Relaxed structures from a DFT study of the aqueous cleavage of the Ge-Ge bond of Ge(GeH3)2(OH)-GeH3 (a cluster model of germanium) by F⁻; 3 further explicit waters

They can include metastable forms and fragments. Learned potentials proposed many of the starting structures.

The reactants' complex (1 F, 4 Ge, 16 H and 4 O atoms, charge -1, singlet), relaxed in B3LYP-D4 in a continuum of water:
25
pbc="F F F"
O 0.681 1.262 0.565
Ge 0.51 -0.541 0.879
Ge 0.269 -0.659 3.305
Ge 2.551 -1.665 0.126
Ge -1.486 -1.364 -0.274
F 0.322 1.869 -1.924
O 1.14 -0.089 -3.411
O -1.782 2.461 1.083
O -2.237 2.124 -1.694
H 0.592 1.476 -0.41
H 1.502 -0.054 4.009
H 0.127 -2.129 3.748
H -0.984 0.116 3.765
H 2.615 -3.086 0.726
H 2.611 -1.8 -1.412
H 3.8 -0.882 0.586
H -1.586 -2.894 -0.085
H -2.763 -0.721 0.305
H -1.431 -1.066 -1.785
H 0.826 0.659 -2.829
H 1.557 -0.714 -2.799
H -2.086 2.385 0.152
H -0.882 2.063 1.039
H -1.251 2.006 -1.829
H -2.614 1.244 -1.837

The products' complex (1 F, 4 Ge, 16 H and 4 O atoms, charge -1, singlet), relaxed in B3LYP-D4 in a continuum of water:
25
pbc="F F F"
O -0.966 -0.059 0.687
Ge 0.08 -1.358 0.164
Ge -0.395 -2.125 -2.119
Ge 2.426 -1.149 0.868
Ge 1.305 2.381 -1.084
F -0.482 -2.804 1.166
O -3.203 -0.676 1.98
O -0.13 1.622 2.525
O -2.414 1.039 -1.23
H 2.204 3.281 -1.954
H 0.426 -3.394 -2.429
H -0.029 -1.041 -3.149
H -1.894 -2.461 -2.259
H 2.971 -2.548 1.228
H 3.279 -0.574 -0.279
H 2.556 -0.232 2.099
H 1.132 1.017 -1.768
H 1.963 2.19 0.292
H -0.068 3.052 -0.911
H 0.641 2.062 2.139
H -2.931 -1.078 2.817
H -0.424 0.971 1.813
H -1.85 0.621 -0.509
H -1.854 1.742 -1.59
H -2.344 -0.479 1.502

An intermediate (1 F, 4 Ge, 16 H and 4 O atoms, charge -1, singlet), relaxed in B3LYP-D4 in a continuum of water:
25
pbc="F F F"
O -0.568 1.629 -0.996
Ge -0.669 1.4 0.8
Ge -2.94 0.616 1.265
Ge 1.436 0.514 1.693
Ge -0.768 -2.786 0.623
F -0.67 3.137 1.373
O -0.463 -0.917 -2.207
O 2.27 -0.695 -2.189
O 2.037 1.998 -1.736
H 0.36 1.84 -1.282
H -3.9 1.796 1.016
H -3.282 -0.55 0.327
H -3.032 0.173 2.733
H 2.498 1.627 1.603
H 1.229 0.113 3.162
H 1.875 -0.702 0.864
H -1.963 -3.716 1.159
H -0.832 -1.784 1.873
H 0.388 -3.695 1.267
H -0.61 -1.532 -1.439
H -0.613 -0.024 -1.823
H 1.29 -0.851 -2.218
H 2.554 -1.095 -1.352
H 2.158 2.461 -2.578
H 2.217 1.044 -1.936
